Relaxed structures from a DFT study of these cases:
- an O vacancy near the interface of amorphous Al2O3 on amorphous InGa3Zn2O8
- an O vacancy with added 2 H near the interface of amorphous Al2O3 on amorphous InGa3Zn2O8

They can include metastable forms and reference structures, such as a clean host or a free molecule. Learned potentials proposed many of the starting structures, and made any amorphous part.

A periodic cell (Al52Ga30H2In10O157Zn20, charge +2), relaxed in r2SCAN:
271
Lattice="11 0 0 0 11 0 0 0 25.3497" pbc="T T T"
Ga 8.37 3.888 0.232
O 7.867 9.362 0.263
O 0.29 9.907 0.302
In 2.518 3.898 0.428
Zn 7.513 0.298 0.673
Zn 3.616 0.666 0.661
O 5.648 7.196 0.798
Ga 5.55 5.209 0.948
Ga 3.434 7.333 0.988
Ga 9.597 9.081 0.955
O 5.807 3.159 1.214
O 8.967 5.447 1.175
O 3.698 5.465 1.154
In 10.993 6.183 1.244
O 1.52 7.718 1.2
O 8.983 2.81 1.627
O 3.022 2.284 1.661
Zn 10.921 2.873 1.675
O 3.317 10.089 1.707
O 0.401 1 1.763
Zn 1.47 9.689 1.897
O 6.275 0.305 2.182
O 9.014 10.532 2.177
O 0.811 4.448 2.316
O 9.903 7.787 2.38
Ga 6.06 2.051 2.619
O 6.033 5.447 2.787
Zn 8.353 6.39 2.787
O 3.942 7.812 2.766
Ga 10.35 0.363 3.137
Ga 5.646 7.238 3.232
O 7.294 7.956 3.16
Zn 8.648 3.679 3.264
Ga 2.837 1.968 3.423
Ga 3.894 9.831 3.418
In 7.318 9.978 3.456
O 0.43 9.826 3.626
O 7.311 2.382 3.945
O 4.664 2.489 3.876
Zn 4.796 4.514 3.872
O 0.988 6.679 3.904
Ga 10.791 8.062 3.994
O 2.928 0.313 4.119
Ga 1.29 4.773 4.062
O 10.048 1.748 4.343
O 8.739 5.209 4.336
Zn 2.849 7.083 4.297
O 5.445 9.765 4.41
O 1.77 2.885 4.568
O 3.136 5.144 4.671
O 2.966 8.863 5.034
O 8.587 10.6 5.031
O 5.17 7.169 5.096
Zn 1.673 10.344 5.13
Ga 8.34 1.471 5.218
Ga 5.456 2.385 5.586
O 5.919 4.177 5.629
O 0.556 4.635 5.815
O 10.293 8.051 5.768
Zn 10.718 2.867 5.859
Ga 4.644 8.792 5.911
O 6.686 1.171 6.191
In 7.836 4.902 6.228
Zn 4.881 5.791 6.334
O 8.789 2.817 6.518
In 2.483 3.771 6.471
Zn 10.786 6.211 6.624
O 4.02 2.279 6.78
In 9.099 9.506 6.752
O 0.785 10.262 6.789
O 4.555 10.385 6.982
O 7.095 9.119 7.325
Ga 6.328 10.773 7.329
O 0.971 2.476 7.502
O 9.203 5.698 7.501
O 1.402 6.923 7.53
O 6.334 5.952 7.644
Ga 0.831 8.612 7.617
O 3.746 4.942 7.68
O 4.254 7.988 7.732
Zn 1.465 0.647 7.844
O 8.93 0.222 8.112
Ga 4.397 1.754 8.498
In 8.019 2.143 8.476
O 10.175 8.785 8.469
Zn 3.037 6.553 8.556
Ga 3.928 9.685 8.621
O 6.086 1.008 8.751
In 6.192 7.73 8.813
Ga 5.441 4.724 8.888
O 3.114 0.488 8.97
O 7.118 3.917 9.07
O 2.069 9.162 9.062
Ga 0.369 2.752 9.262
Zn 8.78 5.109 9.278
O 9.636 3.167 9.564
H 2.074 8.329 9.642
O 4.479 3.171 9.666
O 0.326 0.818 9.759
O 5.354 9.521 9.818
Ga 9.603 10.94 9.843
O 1.626 3.963 9.879
O 4.788 6.209 9.892
Ga 9.551 7.852 9.919
O 7.842 7.182 9.951
O 10.208 6.204 10.305
Zn 1.918 10.814 10.504
Zn 6.271 0.136 10.606
O 8.171 0.97 10.577
O 2.246 7.136 10.681
Ga 3.107 3.344 10.849
O 9.763 9.44 10.983
In 0.874 5.477 11.213
O 2.437 1.727 11.549
In 9.073 2.62 11.668
Ga 4.282 6.498 11.678
Zn 7.728 6.319 11.761
Ga 2.229 8.611 11.945
O 3.411 4.76 12.021
O 5.218 0.959 12.057
O 10.985 3.53 12.076
O 8.166 4.488 12.113
O 5.965 7.006 12.314
Zn 3.521 0.182 12.433
Ga 0.889 1.835 12.613
O 10.25 1.036 12.751
Ga 9.755 9.121 12.85
O 3.479 7.671 12.972
O 8.423 7.85 12.954
O 0.617 8.483 13.034
O 0.622 5.731 13.264
H 1.232 10.321 13.287
Ga 6.126 1.843 13.385
Ga 6.66 8.29 13.506
O 1.805 0.03 13.635
O 7.984 2.12 13.588
O 5.943 3.669 13.582
Zn 4.101 4.21 13.736
Al 7.781 4.113 13.806
O 6.568 10.092 13.763
Al 0.153 4.156 13.911
O 1.382 2.833 14.005
Al 0.716 7.152 14.26
O 9.692 10.057 14.428
Ga 9.425 0.97 14.569
O 9.494 4.057 14.566
O 7.46 5.651 14.739
Al 3.762 7.593 14.827
O 4.199 5.782 14.96
O 5.493 1.39 15.112
O 5.766 7.673 15.082
O 3.441 9.386 15.117
O 2.106 6.903 15.25
O 10.332 7.329 15.294
Al 6.474 10.879 15.317
Al 2.091 10.514 15.382
O 3.304 3.515 15.489
Al 5.864 5.849 15.612
Al 8.77 6.521 15.681
O 10.549 1.966 15.827
Al 1.495 2.6 15.787
O 0.833 4.387 15.76
Al 2.542 5.213 15.826
O 8.069 0.411 15.907
Al 9.952 9.033 15.941
O 2.372 1.09 16.022
O 8.291 8.245 16.086
O 0.666 9.71 16.075
Al 4.791 2.749 16.152
Al 9.779 3.588 16.37
O 5.836 4.176 16.431
O 5.786 9.836 16.535
Al 6.642 8.253 16.753
Al 4.135 9.388 16.802
O 8.108 2.903 16.943
O 9.005 5.221 16.892
O 4.083 7.673 17.012
O 6.71 6.414 17.166
Al 7.34 4.467 17.353
Al 8.018 1.242 17.483
O 2.875 10.27 17.524
O 2.621 5.347 17.576
O 4.381 2.019 17.666
O 1.598 2.651 17.747
Al 1.138 9.659 17.822
Al 2.747 1.118 17.914
O 10.259 9.161 18.142
O 10.366 3.515 18.168
Al 2.915 7.005 18.151
O 1.466 7.997 18.249
O 6.599 0.644 18.339
Al 1.285 4.391 18.375
O 9.438 0.867 18.472
Al 10.986 1.866 18.544
O 6.928 8.567 18.483
O 0.977 0.283 18.576
O 0.196 5.765 18.593
Al 7.324 6.861 18.943
Al 9.536 5.088 18.96
Al 10.816 7.468 18.978
O 7.58 4.816 19.074
O 9.069 6.892 19.084
Al 5.216 1.596 19.21
Al 6.448 10.084 19.418
Al 9.531 10.309 19.358
O 3.465 0.972 19.645
O 4.759 9.39 19.578
O 3.539 6.817 19.766
O 6.049 2.933 20.143
O 1.987 4.28 20.076
O 6.037 6.47 20.102
O 0.557 1.956 20.247
O 8.045 10.15 20.234
Al 1.073 0.204 20.481
Al 6.223 4.725 20.539
O 5.76 0.481 20.625
Al 4.968 7.869 20.596
O 2.182 9.78 20.578
O 9.868 4.727 20.68
O 0.26 7.528 20.693
Al 3.868 10.514 20.666
Al 3.034 5.531 20.843
O 10.527 10.373 20.776
Al 1.405 3.066 21.258
O 4.46 4.634 21.413
Al 6.655 1.824 21.49
Al 1.806 8.184 21.537
O 6.309 8.68 21.533
Al 0.126 5.854 21.555
O 1.884 6.285 21.937
O 3.678 8.216 21.873
Al 7.701 9.603 21.888
O 8.339 2.362 21.969
O 7.27 4.899 22.038
Al 8.952 4.222 22.146
O 1.096 0.445 22.274
O 2.782 2.471 22.258
O 0.507 4.014 22.401
O 3.997 10.941 22.485
Al 10.713 10.208 22.594
Al 4.223 3.413 22.678
O 9.182 9.074 22.719
O 7.193 0.127 22.845
O 9.865 6.048 22.791
O 5.71 2.47 22.854
Al 2.572 0.844 23.047
O 0.904 8.862 23.045
Al 8.544 1.388 23.465
Al 6.658 5.775 23.458
O 5.087 6.409 23.486
Al 4.285 7.925 23.476
Al 5.465 10.803 23.513
Al 9.325 7.494 23.56
O 10.036 0.489 23.886
O 9.325 3.762 23.945
O 7.654 7.127 24.047
Al 0.091 3.986 24.075
O 5.473 9.142 24.139
O 4.117 3.491 24.442
O 2.962 8.032 24.639
O 2.164 0.561 24.701
Al 5.769 2.59 24.773
O 6.705 4.583 24.84
Al 1.132 8.407 24.786
O 5.204 0.851 24.907
O 7.597 1.925 24.876
O 0.98 5.18 25.003
O 10.338 7.718 25.011
O 0.567 2.61 25.086
Al 6.652 8.194 25.084
Al 0.458 0.761 25.232

A periodic cell (Al52Ga30H2In10O157Zn20, charge +2), relaxed in r2SCAN:
271
Lattice="11 0 0 0 11 0 0 0 25.3497" pbc="T T T"
O 7.874 9.383 0.204
Ga 8.339 3.925 0.278
O 0.293 9.918 0.292
In 2.521 3.901 0.438
O 5.588 7.184 0.624
Zn 7.525 0.319 0.665
Zn 3.617 0.677 0.699
Ga 9.592 9.106 0.923
Ga 5.541 5.234 0.953
Ga 3.46 7.349 0.98
O 3.688 5.472 1.138
O 8.96 5.496 1.115
O 5.828 3.206 1.204
O 1.54 7.74 1.18
In 0.008 6.21 1.262
O 9.004 2.85 1.63
O 3.022 2.295 1.678
Zn 10.942 2.884 1.711
O 3.3 10.087 1.715
O 0.382 1.007 1.777
Zn 1.448 9.693 1.918
O 8.992 10.561 2.134
O 6.276 0.358 2.175
O 0.815 4.471 2.315
O 9.87 7.806 2.313
Ga 6.043 2.1 2.626
O 6.01 5.516 2.779
Zn 8.308 6.41 2.753
O 3.949 7.807 2.761
O 7.247 8.008 3.027
Ga 10.299 0.385 3.153
Zn 8.699 3.68 3.305
Ga 5.631 7.285 3.336
Ga 3.861 9.863 3.436
In 7.296 10.014 3.449
Ga 2.825 2.006 3.454
O 0.378 9.837 3.611
O 0.917 6.713 3.846
O 4.646 2.542 3.872
O 7.288 2.459 3.937
Zn 4.768 4.583 3.888
Ga 10.691 8.083 3.962
O 2.868 0.338 4.122
Ga 1.263 4.808 4.078
O 10.008 1.845 4.292
O 8.704 5.26 4.31
Zn 2.763 7.137 4.275
O 5.428 9.768 4.393
O 1.763 2.944 4.58
O 3.103 5.224 4.671
O 2.951 8.903 4.999
O 8.607 10.678 4.967
Zn 1.612 10.349 5.139
Ga 8.3 1.527 5.206
O 5.206 7.212 5.156
Ga 5.433 2.462 5.591
O 5.87 4.26 5.621
O 9.993 8.005 5.628
O 0.499 4.679 5.814
Zn 10.682 2.898 5.879
Ga 4.61 8.83 5.934
O 6.639 1.198 6.139
In 7.782 4.988 6.213
Zn 4.773 5.86 6.393
O 8.744 2.86 6.51
In 2.42 3.84 6.52
Zn 10.701 6.313 6.556
In 9.106 9.573 6.719
O 0.576 10.283 6.716
O 4.008 2.397 6.784
O 4.5 10.447 6.956
O 1.352 7.038 7.312
O 7.065 9.19 7.273
Ga 6.272 10.828 7.318
O 0.935 2.45 7.469
O 9.17 5.721 7.504
O 6.293 5.995 7.645
O 3.626 5.062 7.739
O 4.209 8.024 7.715
Ga 0.842 8.694 7.729
Zn 1.449 0.579 7.824
O 8.894 0.252 8.116
O 10.113 8.755 8.445
Ga 4.375 1.862 8.503
In 7.992 2.178 8.469
Zn 2.818 6.681 8.616
Ga 3.841 9.757 8.592
O 6.064 1.092 8.72
In 6.128 7.815 8.766
Ga 5.405 4.805 8.902
O 2.048 9.398 8.912
O 3.084 0.658 8.979
O 7.079 3.953 9.068
Ga 0.341 2.708 9.229
Zn 8.73 5.073 9.247
O 9.617 3.178 9.562
O 4.463 3.273 9.681
O 0.265 0.843 9.768
O 5.299 9.616 9.762
Ga 9.559 10.955 9.848
O 1.56 3.94 9.882
O 4.816 6.295 9.912
Ga 9.428 7.875 9.889
O 7.686 7.366 10.03
O 9.923 6.193 10.431
O 1.885 6.965 10.42
Zn 1.87 10.808 10.45
Zn 6.234 0.173 10.562
O 8.132 0.988 10.585
Ga 3.071 3.411 10.85
O 9.711 9.446 10.971
In 0.664 5.413 11.17
Ga 1.892 8.544 11.421
O 2.445 1.79 11.565
In 9.053 2.599 11.67
Ga 4.416 6.445 11.681
Zn 7.779 6.321 11.752
O 3.513 4.782 12.046
O 5.271 0.97 12.089
O 10.942 3.502 12.104
O 8.139 4.46 12.147
Zn 3.537 0.347 12.483
O 5.979 6.901 12.512
O 3.336 7.798 12.455
Ga 0.883 1.772 12.605
O 10.239 1 12.764
Ga 9.771 9.087 12.827
O 0.578 8.397 12.913
O 8.435 7.817 13.005
H 3.618 8.429 13.169
H 1.458 10.232 13.205
O 0.724 5.666 13.26
Ga 6.171 1.802 13.445
O 8.019 2.097 13.642
Ga 6.701 8.24 13.607
O 1.914 10.995 13.605
O 5.979 3.629 13.703
Al 7.809 4.081 13.841
Zn 4.163 4.239 13.756
Al 0.181 4.119 13.909
O 6.552 10.025 13.864
O 1.373 2.776 14.001
Al 0.826 7.135 14.188
O 9.705 10.011 14.427
Ga 9.42 0.911 14.581
O 9.531 4.065 14.601
O 3.463 9.182 14.741
O 7.519 5.607 14.797
O 5.489 1.335 15.146
O 4.255 5.787 15.081
O 10.422 7.267 15.234
O 5.845 7.619 15.232
O 2.155 6.845 15.281
Al 3.855 7.588 15.352
Al 2.312 10.365 15.383
Al 6.409 10.807 15.411
O 3.34 3.48 15.466
Al 5.945 5.786 15.668
Al 8.891 6.44 15.66
O 10.565 1.912 15.849
Al 1.502 2.509 15.761
O 0.854 4.315 15.784
Al 2.549 5.134 15.827
O 8.04 0.354 15.932
Al 10.044 8.962 15.872
O 2.415 1.02 15.98
O 0.762 9.615 16.018
O 8.405 8.156 16.128
Al 4.822 2.719 16.152
Al 9.83 3.547 16.38
O 5.883 4.123 16.488
O 5.753 9.739 16.643
Al 6.767 8.208 16.778
O 9.059 5.183 16.941
O 8.168 2.857 16.982
O 6.742 6.36 17.247
O 4.034 7.684 17.168
Al 7.391 4.412 17.394
O 2.935 10.182 17.355
Al 8.042 1.185 17.501
O 2.637 5.266 17.584
O 4.426 1.968 17.665
O 1.642 2.588 17.72
Al 4.389 9.334 17.671
Al 1.161 9.609 17.762
Al 2.784 1.07 17.853
O 10.447 3.492 18.181
Al 2.84 6.89 18.214
O 10.308 9.129 18.15
O 1.496 7.988 18.315
O 6.645 0.568 18.392
O 9.501 0.832 18.447
Al 1.271 4.327 18.361
O 1.053 0.224 18.532
Al 0.045 1.811 18.497
O 6.958 8.517 18.533
O 0.241 5.765 18.579
Al 9.587 5.071 18.95
Al 7.354 6.791 18.981
Al 10.829 7.458 19.009
O 7.626 4.753 19.118
O 9.096 6.862 19.128
Al 5.261 1.527 19.211
O 4.708 9.341 19.428
Al 9.603 10.298 19.354
O 3.481 0.884 19.596
Al 6.535 9.983 19.583
O 3.561 6.757 19.794
O 1.974 4.258 20.082
O 6.063 6.395 20.136
O 0.603 1.911 20.206
O 6.109 2.816 20.188
O 8.147 10.239 20.282
Al 1.14 0.173 20.452
Al 6.256 4.622 20.549
O 5.696 0.369 20.624
Al 4.984 7.766 20.597
O 2.235 9.754 20.579
O 9.934 4.714 20.67
O 0.287 7.485 20.726
Al 3.908 10.499 20.715
O 10.613 10.322 20.76
Al 3.055 5.463 20.868
O 6.36 8.8 21.23
Al 1.407 3.022 21.251
O 4.482 4.544 21.373
Al 1.827 8.182 21.545
Al 6.71 1.679 21.571
Al 0.176 5.817 21.579
O 3.742 8.28 21.833
Al 7.731 9.656 21.915
O 8.389 2.366 21.957
O 7.306 4.87 22.033
O 1.941 6.275 21.964
Al 8.981 4.22 22.099
O 2.794 2.452 22.246
O 1.118 0.455 22.252
O 0.536 3.988 22.409
O 3.987 10.948 22.517
Al 10.739 10.235 22.59
Al 4.247 3.364 22.672
O 9.203 9.085 22.723
O 7.101 0.135 22.769
O 9.882 5.978 22.82
O 5.729 2.433 22.869
O 0.931 8.879 23.038
Al 2.569 0.848 23.068
O 5.116 6.432 23.248
Al 6.669 5.775 23.421
Al 9.355 7.479 23.543
Al 4.296 7.922 23.458
Al 5.462 10.836 23.533
Al 8.798 1.753 23.583
O 10.096 0.566 23.903
O 9.354 3.609 23.933
O 7.661 7.147 23.973
O 5.524 9.133 24.031
Al 0.123 3.994 24.087
O 4.124 3.491 24.431
O 2.978 8.031 24.61
O 2.175 0.566 24.718
Al 5.775 2.591 24.779
O 6.712 4.616 24.815
Al 1.146 8.419 24.785
O 5.209 0.853 24.943
O 7.602 1.955 24.886
O 0.98 5.204 25.001
O 10.362 7.726 24.979
Al 6.674 8.21 25.038
O 0.61 2.631 25.106
Al 0.482 0.772 25.269

A periodic cell (Al52Ga30H2In10O157Zn20, charge +2), relaxed in r2SCAN:
271
Lattice="11 0 0 0 11 0 0 0 25.3497" pbc="T T T"
Ga 8.364 3.862 0.219
O 7.873 9.359 0.244
O 0.289 9.893 0.297
In 2.515 3.889 0.437
Zn 7.544 0.296 0.667
Zn 3.608 0.66 0.658
O 5.62 7.2 0.772
Ga 5.546 5.215 0.93
Ga 9.599 9.066 0.935
Ga 3.441 7.33 0.993
O 5.808 3.153 1.21
O 8.964 5.418 1.156
O 3.695 5.458 1.166
In 10.99 6.164 1.23
O 1.522 7.705 1.195
O 8.987 2.777 1.609
O 3.012 2.274 1.671
Zn 10.927 2.861 1.682
O 3.311 10.1 1.73
O 0.408 0.985 1.759
Zn 1.469 9.664 1.897
O 6.287 0.284 2.158
O 9.021 10.516 2.168
O 0.81 4.441 2.323
O 9.893 7.76 2.341
Ga 6.056 2.025 2.598
Zn 8.333 6.383 2.749
O 6.033 5.456 2.767
O 3.941 7.82 2.782
Ga 10.361 0.34 3.128
O 7.282 7.961 3.115
Zn 8.64 3.66 3.232
Ga 5.642 7.235 3.249
Ga 2.822 1.945 3.435
Ga 3.883 9.844 3.441
In 7.327 9.975 3.451
O 0.419 9.79 3.622
Zn 4.781 4.481 3.806
O 7.308 2.351 3.933
O 4.663 2.452 3.854
O 0.998 6.683 3.898
Ga 10.751 8.027 3.967
Ga 1.301 4.785 4.07
O 2.874 0.295 4.152
O 10.072 1.734 4.326
O 8.755 5.197 4.282
Zn 2.84 7.105 4.316
O 5.45 9.808 4.415
O 1.782 2.902 4.576
O 3.163 5.162 4.659
O 8.58 10.609 5.034
O 5.228 7.196 5.119
O 2.998 8.869 5.084
Ga 8.37 1.479 5.207
Zn 1.631 10.285 5.159
Ga 5.5 2.392 5.547
O 5.941 4.182 5.54
O 10.138 7.961 5.678
Zn 10.773 2.855 5.834
O 0.575 4.651 5.831
Ga 4.698 8.82 5.915
O 6.74 1.224 6.24
In 7.869 4.91 6.169
Zn 4.845 5.742 6.258
O 8.838 2.841 6.487
In 2.486 3.766 6.499
Zn 10.793 6.255 6.62
In 9.228 9.528 6.725
O 4.077 2.313 6.754
O 0.653 10.21 6.779
O 4.674 10.39 7.032
O 7.186 9.116 7.337
Ga 6.461 10.789 7.348
O 1.003 2.42 7.484
O 9.197 5.72 7.489
O 6.351 5.853 7.539
O 1.402 6.943 7.537
O 3.73 4.985 7.673
O 4.35 8.007 7.763
Ga 0.914 8.64 7.823
Zn 1.457 0.557 7.867
O 8.881 0.223 8.111
In 8.069 2.189 8.442
Ga 4.437 1.753 8.458
O 10.182 8.805 8.517
Zn 3.023 6.624 8.595
In 6.298 7.623 8.611
Ga 3.877 9.701 8.583
O 6.122 0.994 8.783
Ga 5.442 4.692 8.844
O 3.154 0.544 8.962
O 2.145 9.263 9.021
O 7.136 3.919 9.089
Ga 0.406 2.716 9.247
Zn 8.834 5.095 9.261
O 9.681 3.192 9.542
O 4.494 3.172 9.633
O 0.321 0.801 9.728
O 4.867 6.205 9.827
Ga 9.612 10.934 9.831
O 1.636 3.96 9.851
O 7.809 7.213 9.945
Ga 9.527 7.867 9.95
O 5.346 9.603 9.95
O 10.213 6.228 10.305
Zn 1.933 10.758 10.495
O 8.239 1.038 10.583
Zn 6.366 0.408 10.665
H 5.205 9.005 10.703
Ga 3.103 3.313 10.812
O 2.383 6.948 10.865
O 9.69 9.455 11.006
In 0.827 5.407 11.236
O 2.437 1.714 11.495
Ga 4.165 6.429 11.556
In 9.136 2.662 11.677
Zn 7.588 6.347 11.727
Ga 1.975 8.65 11.796
O 3.505 4.68 12.02
O 5.284 1.123 12.087
O 10.998 3.528 12.082
O 8.155 4.55 12.103
O 5.797 7.189 12.211
Zn 3.62 0.504 12.663
Ga 0.987 1.562 12.734
O 10.239 1.032 12.789
O 8.355 7.849 12.938
Ga 9.739 9.104 12.869
O 0.494 8.313 12.965
H 4.12 8.55 12.974
O 3.443 7.867 13.085
O 0.723 5.645 13.31
Ga 6.181 1.954 13.45
O 1.991 0.045 13.483
O 8.018 2.172 13.588
Ga 6.652 8.286 13.552
O 5.979 3.761 13.657
Zn 4.105 4.215 13.766
Al 7.823 4.174 13.805
O 6.441 10.085 13.753
Al 0.167 4.074 13.882
O 1.369 2.753 14.02
Al 0.676 7.09 14.265
O 9.655 10.032 14.45
Ga 9.414 0.956 14.574
O 9.51 4.081 14.567
O 7.462 5.688 14.749
O 4.172 5.784 15.006
O 5.464 1.411 15.109
Al 3.717 7.591 15.056
O 5.744 7.662 15.103
O 3.425 9.404 15.2
Al 2.038 10.517 15.172
O 2.062 6.877 15.279
O 10.314 7.31 15.317
Al 6.421 10.881 15.312
O 3.293 3.488 15.488
Al 5.86 5.83 15.625
Al 8.757 6.529 15.718
O 10.525 1.946 15.84
Al 1.472 2.537 15.806
O 0.817 4.326 15.785
Al 2.498 5.17 15.834
O 8.017 0.428 15.877
O 2.32 1.003 16.047
Al 9.963 9.025 15.971
O 0.692 9.701 16.025
O 8.276 8.253 16.088
Al 4.773 2.752 16.181
Al 9.793 3.593 16.366
O 5.823 4.173 16.465
O 5.771 9.835 16.548
Al 6.639 8.259 16.765
O 8.108 2.902 16.941
O 8.995 5.214 16.907
Al 4.112 9.441 16.871
O 4.029 7.692 17.004
O 6.699 6.417 17.174
Al 7.338 4.452 17.371
Al 7.996 1.24 17.469
O 2.607 5.331 17.579
O 4.357 1.998 17.675
O 2.905 10.266 17.699
O 1.591 2.624 17.752
Al 1.163 9.674 17.775
Al 2.726 1.091 17.937
O 10.238 9.165 18.077
O 10.367 3.513 18.172
Al 2.875 6.993 18.156
O 1.442 8.003 18.227
O 6.582 0.646 18.336
Al 1.264 4.37 18.374
O 9.414 0.863 18.459
Al 10.966 1.855 18.545
O 6.915 8.565 18.491
O 0.936 0.269 18.577
O 0.19 5.765 18.58
Al 9.531 5.091 18.955
Al 7.314 6.858 18.951
Al 10.811 7.47 18.961
O 7.575 4.819 19.084
O 9.063 6.899 19.075
Al 5.197 1.595 19.223
Al 9.531 10.303 19.334
Al 6.444 10.088 19.427
O 4.759 9.389 19.588
O 3.444 0.995 19.686
O 3.522 6.815 19.76
O 6.041 2.933 20.14
O 1.973 4.273 20.074
O 6.022 6.465 20.103
O 0.54 1.947 20.247
O 8.048 10.148 20.225
Al 1.062 0.192 20.475
Al 6.211 4.721 20.543
O 5.761 0.48 20.626
Al 4.965 7.869 20.602
O 2.175 9.773 20.587
O 9.865 4.727 20.67
O 0.257 7.522 20.678
Al 3.851 10.512 20.666
Al 3.023 5.524 20.838
O 10.521 10.353 20.762
Al 1.395 3.054 21.256
O 4.447 4.628 21.409
Al 6.652 1.825 21.488
Al 0.119 5.85 21.546
Al 1.801 8.178 21.532
O 6.315 8.675 21.528
O 1.874 6.279 21.934
O 3.675 8.206 21.872
Al 7.703 9.604 21.881
O 8.335 2.361 21.959
O 7.267 4.895 22.034
Al 8.954 4.223 22.14
O 1.083 0.439 22.269
O 2.767 2.47 22.268
O 0.494 4.006 22.394
O 3.991 10.936 22.481
Al 10.708 10.197 22.586
Al 4.211 3.411 22.68
O 9.179 9.067 22.714
O 7.191 0.127 22.839
O 5.702 2.471 22.85
O 9.851 6.04 22.777
Al 2.563 0.835 23.042
O 0.901 8.853 23.039
Al 8.545 1.39 23.456
Al 6.655 5.771 23.453
O 5.082 6.402 23.472
Al 4.283 7.92 23.476
Al 5.461 10.804 23.508
Al 9.318 7.486 23.552
O 10.03 0.481 23.884
O 9.325 3.745 23.935
O 7.65 7.122 24.047
Al 0.091 3.967 24.071
O 5.471 9.142 24.128
O 4.111 3.493 24.445
O 2.962 8.029 24.64
O 2.16 0.546 24.696
Al 5.76 2.587 24.768
O 6.699 4.578 24.832
Al 1.133 8.396 24.779
O 5.19 0.853 24.899
O 7.591 1.922 24.866
O 0.981 5.163 24.995
O 10.343 7.703 24.995
O 0.565 2.596 25.087
Al 6.647 8.198 25.076
Al 0.456 0.748 25.23
